Relaxed point defects in Ba3W2O9 (R-3c)

Each is one defect in a periodic cell, named by the atoms that it adds and removes. Nearby atoms may have rearranged, and its site needn't be the most stable one. Unless it was free, the lattice is the bulk crystal's, which may come from another functional.

One Ba vacancy (Ba17O54W12), relaxed in r2SCAN:
83
Lattice="-5.0792 -8.7974 0 -5.0792 8.7974 0 0 -17.5947 -13.9959" pbc="T T T"
W -5.019 -20.545 -13.764
O -5.816 -21.975 -12.987
O -3.387 -20.488 -12.961
O -5.876 -19.143 -13.044
Ba -8.298 -14.588 -12.902
O -8.518 -17.378 -12.837
O -0.946 -16.246 -12.84
O -5.749 -15.87 -12.781
O -3.573 -14.568 -12.756
O -5.826 -13.349 -12.826
Ba -3.337 -11.711 -12.785
Ba -3.564 -17.558 -12.682
O -5.631 -10.248 -12.361
W -4.972 -8.601 -11.986
W -5.16 -14.676 -11.297
Ba -1.772 -14.555 -10.597
O -4.377 -13.189 -10.574
O -4.279 -19.149 -10.474
O -4.212 -15.981 -10.5
O -6.792 -14.566 -10.544
Ba -6.91 -11.808 -10.485
O -1.737 -11.834 -10.484
O -4.639 -7.452 -10.508
O -9.438 -13.131 -10.41
O -6.77 -8.836 -10.377
O -4.212 -9.959 -10.252
W -5.211 -20.472 -9.692
O -3.61 -9.28 -9.069
W -5.512 -8.79 -9.045
Ba -8.909 -8.796 -8.278
Ba -3.419 -5.833 -8.31
O -8.746 -11.777 -8.214
O -0.797 -10.527 -8.206
O -5.885 -4.255 -8.183
Ba -3.341 -11.814 -8.13
O -6.081 -10.199 -8.142
O -5.92 -7.344 -8.117
O -3.553 -14.699 -7.999
O -5.978 -13.229 -7.969
O -6.046 -16.046 -7.855
W -5.159 -14.628 -7.167
W -5.071 -3.026 -6.742
O -4.233 -4.417 -5.951
O -4.298 -1.562 -5.987
O -6.703 -2.998 -5.935
Ba -6.79 -11.745 -5.762
O -4.233 -10.239 -5.823
O -4.168 -7.454 -5.848
Ba -6.838 -5.899 -5.82
O -4.332 -13.39 -5.749
O -6.677 -8.798 -5.71
O -9.444 -7.149 -5.712
Ba -1.566 -8.813 -5.627
O -1.47 -5.819 -5.642
W -5.015 -8.816 -5.011
W -5.039 2.931 -4.242
O -3.526 -8.808 -3.551
Ba -3.385 -5.896 -3.551
O -5.714 -10.099 -3.514
O -5.732 -7.531 -3.538
O -8.451 -5.869 -3.522
O -5.802 -4.368 -3.465
O -0.729 -4.422 -3.47
Ba -8.432 -2.913 -3.497
O -3.374 -2.91 -3.468
O -5.853 -1.516 -3.456
Ba -3.261 0.008 -3.459
O -5.844 1.518 -3.447
W -5.019 -2.932 -2.693
W -4.994 -8.804 -2.058
O -4.214 -7.355 -1.303
O -1.543 -0.059 -1.282
Ba -6.699 -5.836 -1.199
O -4.237 -4.202 -1.227
O -6.476 -2.981 -1.249
Ba -1.679 -2.936 -1.209
O -4.287 -1.653 -1.237
O -9.216 -1.38 -1.249
Ba -6.661 0.014 -1.175
O -4.172 1.55 -0.987
O -6.61 2.957 -1.044
O -4.158 4.405 -1.047
W -4.975 3.004 -0.247
